Relaxed point defects in Cd5OS4 (I-4m2)

Each is one defect in a periodic cell, named by the atoms that it adds and removes. Nearby atoms may have rearranged, and its site needn't be the most stable one. Unless it was free, the lattice is the bulk crystal's, which may come from another functional.

Si in place of one S atom (Cd45O9S35Si), relaxed in r2SCAN:
90
Lattice="12.2781 0 0 0 12.2781 0 6.139 6.139 13.8195" pbc="T T T"
Cd 0.018 0.024 0.015
Cd 8.203 4.066 0.018
Cd 12.275 4.156 0.025
Cd 4.099 8.144 0.04
Cd 8.254 8.126 0.007
Cd 0.047 8.186 0.026
Cd 4.156 12.108 0.058
S 4.02 1.939 1.417
S 8.2 1.989 1.468
S 12.242 2.079 1.481
S 4.045 6.073 1.465
S 8.186 6.097 1.497
S 8.337 10.201 1.467
S 12.428 10.251 1.499
S 12.26 6.176 1.559
S 4.293 10.11 1.635
Cd 6.086 1.783 2.848
Cd 2.018 2.019 2.962
Cd 10.219 2.113 3.005
Cd 6.074 6.119 2.96
Cd 2.058 6.157 3.035
Cd 10.183 6.228 3.041
Cd 2.172 10.226 3.036
Cd 10.392 10.236 2.982
Cd 6.394 9.964 3.091
S 5.973 3.818 4.263
S 2.002 4.059 4.432
S 10.163 4.157 4.527
S 2.195 8.194 4.533
S 6.136 12.127 4.47
S 2.06 12.287 4.487
S 10.24 12.315 4.465
S 10.266 8.246 4.565
Si 6.382 7.197 5.195
Cd 7.965 9.184 5.322
Cd 7.964 4.09 5.735
Cd 4.07 4.005 5.905
Cd 12.269 4.088 5.912
Cd 12.369 8.257 5.907
Cd 8.172 12.543 5.933
Cd 4.102 12.275 5.99
Cd 12.288 12.311 5.957
Cd 4.242 8.215 6.058
O 7.258 6.231 6.232
O 12.391 6.161 6.837
O 3.957 5.931 6.945
O 12.305 10.268 6.913
O 4.072 14.29 6.944
O 12.268 14.355 6.909
O 8.152 14.5 6.938
O 4.074 10.276 6.965
O 8.252 10.574 6.963
Cd 6.169 10.224 7.824
Cd 10.271 10.31 7.827
Cd 10.221 14.403 7.818
Cd 14.338 6.102 7.921
Cd 14.33 10.251 7.887
Cd 14.308 14.333 7.873
Cd 6.099 14.355 7.894
Cd 5.841 6.192 8.017
Cd 10.818 6.234 8.262
S 6.148 12.283 9.327
S 10.247 12.364 9.33
S 6.174 8.235 9.408
S 14.302 8.184 9.367
S 10.222 8.303 9.399
S 14.311 12.296 9.368
S 14.279 16.335 9.415
S 6.163 16.392 9.372
S 10.219 16.409 9.373
Cd 16.373 8.226 10.844
Cd 8.195 12.29 10.803
Cd 12.265 12.289 10.836
Cd 16.387 12.282 10.81
Cd 16.372 16.345 10.839
Cd 8.181 8.158 10.915
Cd 12.295 8.228 10.912
Cd 12.264 16.294 10.917
Cd 8.167 16.384 10.878
S 12.297 6.12 12.334
S 16.428 6.142 12.294
S 8.162 10.258 12.32
S 16.377 10.258 12.336
S 8.221 14.323 12.333
S 16.433 14.31 12.333
S 8.242 6.113 12.385
S 12.275 10.265 12.368
S 12.299 14.281 12.399
Cd 10.202 10.166 13.814
Cd 14.387 18.379 13.783

Si in place of one S atom (Cd45O9S35Si, charge +2), loosely relaxed in r2SCAN:
90
Lattice="12.2781 0 0 0 12.2781 0 6.139 6.139 13.8195" pbc="T T T"
Cd 0.005 0.018 0.011
Cd 4.182 0.004 0.003
Cd 8.209 0.066 0.033
Cd 12.261 4.182 0.05
Cd 8.158 8.217 0.035
Cd 8.154 4.234 0.108
S 4.046 6.232 1.395
S 4.052 2.082 1.454
S 8.201 2.126 1.524
S 12.207 2.084 1.474
S 4.186 10.241 1.536
S 12.313 10.244 1.518
S 8.223 10.276 1.53
S 12.192 6.222 1.583
S 7.995 6.258 1.655
Cd 1.982 2.018 2.904
Cd 6.101 1.984 2.854
Cd 2.052 6.301 2.938
Cd 10.229 2.115 3.05
Cd 10.113 6.278 3.047
Cd 2.082 10.246 2.984
Cd 6.222 10.194 3.044
Cd 10.29 10.266 3.028
Cd 5.887 6.468 3.066
S 1.947 4.149 4.324
S 10.182 4.203 4.533
S 2.092 12.31 4.466
S 6.163 12.317 4.462
S 10.253 12.33 4.514
S 2.336 8.228 4.578
S 10.057 8.264 4.635
S 5.979 3.579 4.916
Cd 4.748 8.894 5.206
Cd 7.664 8.91 5.29
Si 5.744 5.735 5.44
Cd 12.345 8.268 5.805
Cd 3.652 3.496 5.923
Cd 12.277 4.038 5.932
Cd 4.123 12.287 5.977
Cd 12.329 12.301 5.958
Cd 8.194 12.425 5.987
Cd 8.264 3.962 6.064
O 7.117 5.969 6.334
O 4.472 5.813 6.515
O 12.579 6.189 6.71
O 4.202 10.25 6.848
O 12.328 10.227 6.842
O 8.16 10.365 6.864
O 12.302 14.337 6.949
O 8.237 14.326 7.102
O 3.989 14.111 7.19
Cd 14.662 6.21 7.505
Cd 14.414 10.134 7.738
Cd 10.236 10.207 7.698
Cd 6.182 10.279 7.934
Cd 6.12 14.343 7.906
Cd 10.312 14.288 7.97
Cd 14.195 14.223 8.148
Cd 11.079 6.253 8.227
Cd 6.09 6.178 8.309
S 14.389 4.237 9.18
S 14.437 8.077 9.221
S 10.26 4.179 9.291
S 10.233 12.191 9.324
S 10.289 8.267 9.358
S 14.293 12.084 9.381
S 6.122 12.307 9.398
S 6.175 8.291 9.482
S 6.154 16.314 9.486
Cd 12.42 8.253 10.806
Cd 12.24 12.232 10.848
Cd 8.197 12.307 10.821
Cd 12.375 16.408 10.792
Cd 8.271 8.218 10.926
Cd 16.34 8.264 10.92
Cd 16.343 12.29 10.853
Cd 8.252 16.425 10.889
Cd 16.307 16.376 10.881
S 12.339 6.177 12.289
S 16.378 6.163 12.339
S 8.188 14.354 12.32
S 12.319 14.354 12.253
S 8.234 6.165 12.383
S 12.309 10.226 12.367
S 8.157 10.292 12.357
S 16.325 10.296 12.414
S 16.332 14.331 12.359
Cd 10.264 14.423 13.734
Cd 10.229 10.271 13.791
Cd 6.135 14.346 13.81

Si in place of one S atom (Cd45O9S35Si, charge +4), loosely relaxed in r2SCAN:
90
Lattice="12.2781 0 0 0 12.2781 0 6.139 6.139 13.8195" pbc="T T T"
Cd 4.107 4.113 0.01
Cd 12.275 4.124 0.017
Cd 12.276 8.182 0.03
S 4.122 6.205 1.444
S 8.185 6.195 1.422
S 4.079 2.076 1.519
S 8.195 2.069 1.511
S 12.264 2.055 1.471
S 12.284 6.15 1.523
S 12.277 10.249 1.484
S 4.055 10.263 1.47
S 8.225 10.259 1.46
Cd 6.142 10.747 2.645
Cd 6.163 6.645 2.792
Cd 1.993 2.067 2.95
Cd 6.141 2.082 2.898
Cd 2.093 6.191 2.915
Cd 10.199 6.183 2.92
Cd 10.262 2.065 2.968
Cd 2.01 10.324 2.971
Cd 10.263 10.317 2.969
S 2.025 4.159 4.438
S 10.25 4.155 4.449
S 2.082 8.223 4.419
S 10.203 8.22 4.418
S 2.08 12.331 4.489
S 10.216 12.32 4.493
S 6.142 12.358 4.513
S 6.136 4.026 4.745
Si 6.166 6.217 5.248
Cd 3.916 3.487 5.77
Cd 8.354 3.577 5.833
Cd 12.28 8.232 5.847
Cd 12.282 4.015 5.93
Cd 12.289 12.278 5.902
Cd 3.913 8.373 6.029
Cd 8.376 8.352 6.041
Cd 4.087 12.184 5.975
Cd 8.203 12.203 5.971
O 4.873 6.426 6.249
O 7.481 6.351 6.248
O 12.269 6.145 6.788
O 12.277 10.227 6.861
O 12.282 14.305 6.91
O 4.125 10.237 7.001
O 8.153 10.235 6.98
O 4.065 14.109 7.076
O 8.214 14.132 7.066
Cd 10.301 10.298 7.873
Cd 14.253 10.299 7.88
Cd 6.143 14.246 7.945
Cd 10.313 14.213 7.942
Cd 6.147 10.273 8.004
Cd 14.245 14.214 7.955
Cd 10.588 6.112 8.138
Cd 13.931 6.118 8.16
Cd 6.147 6.158 8.168
S 10.165 8.208 9.291
S 14.375 8.216 9.301
S 6.134 16.327 9.334
S 10.174 16.323 9.327
S 14.353 16.321 9.336
S 6.147 8.231 9.428
S 10.225 12.229 9.426
S 14.306 12.228 9.435
S 6.132 12.273 9.443
Cd 12.267 8.234 10.816
Cd 8.19 8.23 10.929
Cd 16.371 8.226 10.913
Cd 8.176 12.284 10.895
Cd 12.26 12.263 10.902
Cd 16.363 12.284 10.894
Cd 12.261 16.345 10.852
Cd 8.145 16.387 10.883
Cd 16.395 16.389 10.873
S 8.176 6.155 12.325
S 12.269 6.162 12.276
S 16.375 6.156 12.316
S 12.271 10.207 12.343
S 8.149 14.349 12.325
S 12.27 14.337 12.327
S 16.409 14.353 12.319
S 8.192 10.258 12.379
S 16.368 10.251 12.368
Cd 10.199 14.374 13.749
Cd 14.353 14.371 13.735
Cd 18.411 6.147 13.817
Cd 10.222 6.199 13.781
Cd 14.328 6.197 13.768
Cd 14.312 10.237 13.812

Si in place of one S atom (Cd45O9S35Si, charge -1, atomic moments summing to 0.5 μB), relaxed in r2SCAN:
90
Lattice="12.2781 0 0 0 12.2781 0 6.139 6.139 13.8195" pbc="T T T"
Cd 8.276 0.059 0.022
Cd 3.99 4.03 0.028
Cd 8.129 4.096 0.014
Cd 4.088 8.159 0.005
Cd 8.187 8.212 0.002
Cd 4.146 12.282 0.024
Si 12.281 2.044 1.511
S 8.197 2.08 1.544
S 4.071 6.109 1.5
S 12.256 6.127 1.452
S 8.172 6.163 1.5
S 4.108 10.209 1.503
S 12.301 10.24 1.459
S 8.207 10.262 1.498
S 4.078 2.011 1.556
Cd 6.139 2.044 3.001
Cd 1.997 6.023 2.981
Cd 6.121 6.133 2.996
Cd 10.245 6.196 2.983
Cd 2.037 10.161 2.987
Cd 6.159 10.236 2.996
Cd 10.279 10.329 2.982
Cd 1.947 1.832 3.066
Cd 10.319 2.233 3.054
S 2.077 4.002 4.506
S 6.14 4.095 4.499
S 2.05 8.096 4.466
S 6.141 8.184 4.484
S 10.237 8.256 4.465
S 6.152 12.271 4.5
S 10.213 12.353 4.501
S 10.189 4.24 4.599
S 2.11 12.109 4.616
Cd 4.1 4.105 5.984
Cd 8.144 4.114 6.03
Cd 12.302 4.109 5.958
Cd 4.086 8.183 5.96
Cd 8.198 8.195 5.954
Cd 12.283 8.188 5.954
Cd 4.159 12.259 6.045
Cd 8.193 12.272 5.987
Cd 12.263 12.269 5.957
O 4.098 6.148 6.924
O 8.171 6.18 6.932
O 12.288 6.156 6.906
O 4.112 10.193 6.948
O 8.183 10.226 6.921
O 12.27 10.22 6.906
O 4.102 14.325 6.923
O 8.183 14.33 6.919
O 12.278 14.328 6.876
Cd 10.235 6.147 7.822
Cd 14.323 6.151 7.844
Cd 10.235 10.226 7.845
Cd 14.32 10.237 7.828
Cd 6.145 14.333 7.85
Cd 10.246 14.322 7.813
Cd 14.314 14.341 7.807
Cd 6.133 6.173 7.866
Cd 6.156 10.204 7.875
S 10.232 8.182 9.329
S 14.311 8.196 9.327
S 6.117 12.284 9.316
S 10.207 12.285 9.317
S 14.255 12.299 9.293
S 6.153 16.38 9.322
S 10.277 16.367 9.294
S 14.333 16.372 9.319
S 6.136 8.186 9.38
Cd 12.272 8.184 10.831
Cd 16.346 8.186 10.846
Cd 8.165 12.252 10.818
Cd 12.239 12.262 10.834
Cd 16.315 12.351 10.755
Cd 8.228 16.313 10.77
Cd 12.295 16.388 10.828
Cd 16.379 16.401 10.816
Cd 8.201 8.187 10.851
S 8.325 6.073 12.233
S 16.224 10.308 12.218
S 12.342 6.144 12.343
S 16.443 6.135 12.323
S 8.107 10.241 12.322
S 12.199 10.226 12.344
S 8.189 14.304 12.31
S 12.274 14.326 12.319
S 16.365 14.348 12.309
Cd 6.324 6.228 13.781
Cd 18.215 10.132 13.777
Cd 6.138 14.323 13.818

Si in place of one S atom (Cd45O9S35Si, charge +1, atomic moments summing to 0.6 μB), loosely relaxed in r2SCAN:
90
Lattice="12.2781 0 0 0 12.2781 0 6.139 6.139 13.8195" pbc="T T T"
Cd 12.275 0.033 0.027
Cd 4.088 4.031 0.004
Cd 8.205 4.04 0.038
Cd 12.287 4.165 0.028
Cd 8.216 8.069 0.008
Cd 0.023 8.19 0.03
S 4.048 1.935 1.423
S 8.206 1.956 1.486
S 12.267 2.09 1.484
S 4.066 6.081 1.484
S 8.169 6.074 1.524
S 4.08 10.147 1.474
S 8.321 10.165 1.465
S 12.341 10.254 1.5
S 12.25 6.183 1.566
Cd 6.201 10.44 2.666
Cd 6.101 1.745 2.867
Cd 2.041 2.046 2.964
Cd 10.245 2.133 2.995
Cd 6.07 6.027 2.992
Cd 2.051 6.159 3.018
Cd 10.182 6.231 3.046
Cd 2.067 10.241 3.041
Cd 10.348 10.253 3.031
S 5.986 3.755 4.294
S 2.023 4.081 4.448
S 10.172 4.163 4.531
S 2.194 8.2 4.514
S 6.185 12.062 4.527
S 2.077 12.301 4.482
S 10.267 12.341 4.463
S 10.203 8.257 4.58
Si 6.579 7.093 5.209
Cd 7.979 9.077 5.665
Cd 7.997 3.99 5.756
Cd 4.083 4.029 5.913
Cd 12.276 4.087 5.912
Cd 12.348 8.261 5.886
Cd 4.264 8.191 5.992
Cd 4.096 12.269 5.989
Cd 12.309 12.318 5.96
Cd 8.25 12.526 5.961
O 7.236 6.063 6.319
O 12.407 6.176 6.814
O 4.019 6.044 6.875
O 4.123 10.226 6.911
O 12.332 10.266 6.898
O 4.081 14.293 6.925
O 12.281 14.357 6.909
O 8.164 14.451 6.988
O 8.292 10.631 7.076
Cd 10.255 14.403 7.847
Cd 14.368 6.131 7.87
Cd 14.366 10.222 7.857
Cd 6.155 10.284 7.89
Cd 10.348 10.347 7.9
Cd 6.094 14.341 7.898
Cd 14.319 14.327 7.869
Cd 5.845 6.149 8.1
Cd 10.841 6.237 8.249
S 14.329 12.271 9.335
S 6.147 8.244 9.387
S 14.313 8.18 9.353
S 10.224 8.298 9.393
S 6.124 12.309 9.376
S 10.264 12.392 9.379
S 6.133 16.347 9.403
S 10.213 16.426 9.364
S 14.301 16.364 9.359
Cd 8.192 12.289 10.817
Cd 12.305 12.279 10.842
Cd 16.355 12.274 10.845
Cd 8.165 8.202 10.884
Cd 12.304 8.226 10.9
Cd 16.362 8.227 10.858
Cd 12.282 16.31 10.872
Cd 16.341 16.321 10.861
Cd 8.169 16.375 10.87
S 8.162 6.142 12.321
S 12.3 6.116 12.321
S 16.421 6.134 12.287
S 8.181 10.263 12.335
S 8.186 14.326 12.331
S 16.378 10.247 12.357
S 12.294 10.256 12.369
S 12.302 14.3 12.368
S 16.396 14.3 12.358
Cd 10.231 14.226 13.795
Cd 10.217 18.329 13.752
Cd 14.395 18.375 13.762

Si in place of one S atom (Cd45O9S35Si, charge +3, atomic moments summing to 0.6 μB), loosely relaxed in r2SCAN:
90
Lattice="12.2781 0 0 0 12.2781 0 6.139 6.139 13.8195" pbc="T T T"
Cd 8.221 0.049 0.021
Cd 12.284 0.015 0.032
Cd 4.124 4.137 0
Cd 12.267 4.165 0.045
Cd 8.161 8.22 0.005
Cd 4.165 12.265 -0.001
Cd 8.139 4.218 0.094
S 4.038 2.066 1.46
S 8.221 2.114 1.519
S 12.216 2.081 1.487
S 4.041 6.226 1.459
S 12.298 10.23 1.518
S 8.22 10.26 1.538
S 12.207 6.205 1.569
S 8.06 6.26 1.641
S 4.168 10.222 1.552
Cd 6.111 1.884 2.775
Cd 1.976 2.029 2.933
Cd 10.169 6.241 3.048
Cd 2.016 6.274 2.97
Cd 5.971 6.53 2.965
Cd 2.051 10.249 2.994
Cd 6.21 10.334 3.005
Cd 10.289 10.255 3.034
Cd 10.244 2.109 3.059
S 1.966 4.144 4.372
S 5.973 4.046 4.492
S 2.074 12.308 4.481
S 10.248 12.318 4.517
S 6.157 12.364 4.515
S 10.177 4.189 4.552
S 2.277 8.226 4.572
S 10.066 8.235 4.617
Cd 4.692 8.747 5.215
Cd 7.713 8.744 5.38
Si 5.731 5.967 5.56
Cd 3.818 3.525 5.816
Cd 12.32 8.24 5.848
Cd 8.143 3.926 5.917
Cd 12.279 4.038 5.952
Cd 4.087 12.255 5.986
Cd 12.313 12.29 5.983
Cd 8.219 12.373 6.003
O 7.139 6.128 6.373
O 4.462 5.898 6.586
O 12.548 6.175 6.749
O 4.22 10.195 6.792
O 12.312 10.211 6.851
O 8.13 10.306 6.85
O 12.294 14.332 6.947
O 8.167 14.346 7.022
O 4.074 14.156 7.104
Cd 14.596 6.196 7.617
Cd 14.409 10.114 7.712
Cd 10.227 10.189 7.716
Cd 6.159 10.258 7.93
Cd 10.269 14.326 7.911
Cd 6.139 14.281 7.991
Cd 14.242 14.252 8.06
Cd 11.027 6.225 8.25
Cd 6.156 6.195 8.426
S 14.398 4.205 9.211
S 10.253 4.149 9.318
S 14.433 8.109 9.255
S 14.32 12.108 9.303
S 10.202 12.22 9.265
S 10.276 8.259 9.371
S 6.118 12.252 9.431
S 6.186 8.326 9.538
S 6.168 16.297 9.485
Cd 12.404 8.251 10.826
Cd 12.246 12.241 10.76
Cd 8.214 12.282 10.834
Cd 12.372 16.39 10.807
Cd 16.314 12.275 10.858
Cd 8.26 16.398 10.92
Cd 16.321 16.368 10.896
Cd 8.29 8.229 10.973
Cd 16.336 8.266 10.951
S 12.313 14.32 12.248
S 12.334 6.166 12.301
S 16.39 6.155 12.343
S 12.304 10.264 12.343
S 8.192 14.325 12.333
S 8.222 6.152 12.388
S 8.187 10.297 12.396
S 16.322 10.299 12.43
S 16.341 14.319 12.353
Cd 10.271 14.394 13.74
Cd 18.412 14.335 13.813
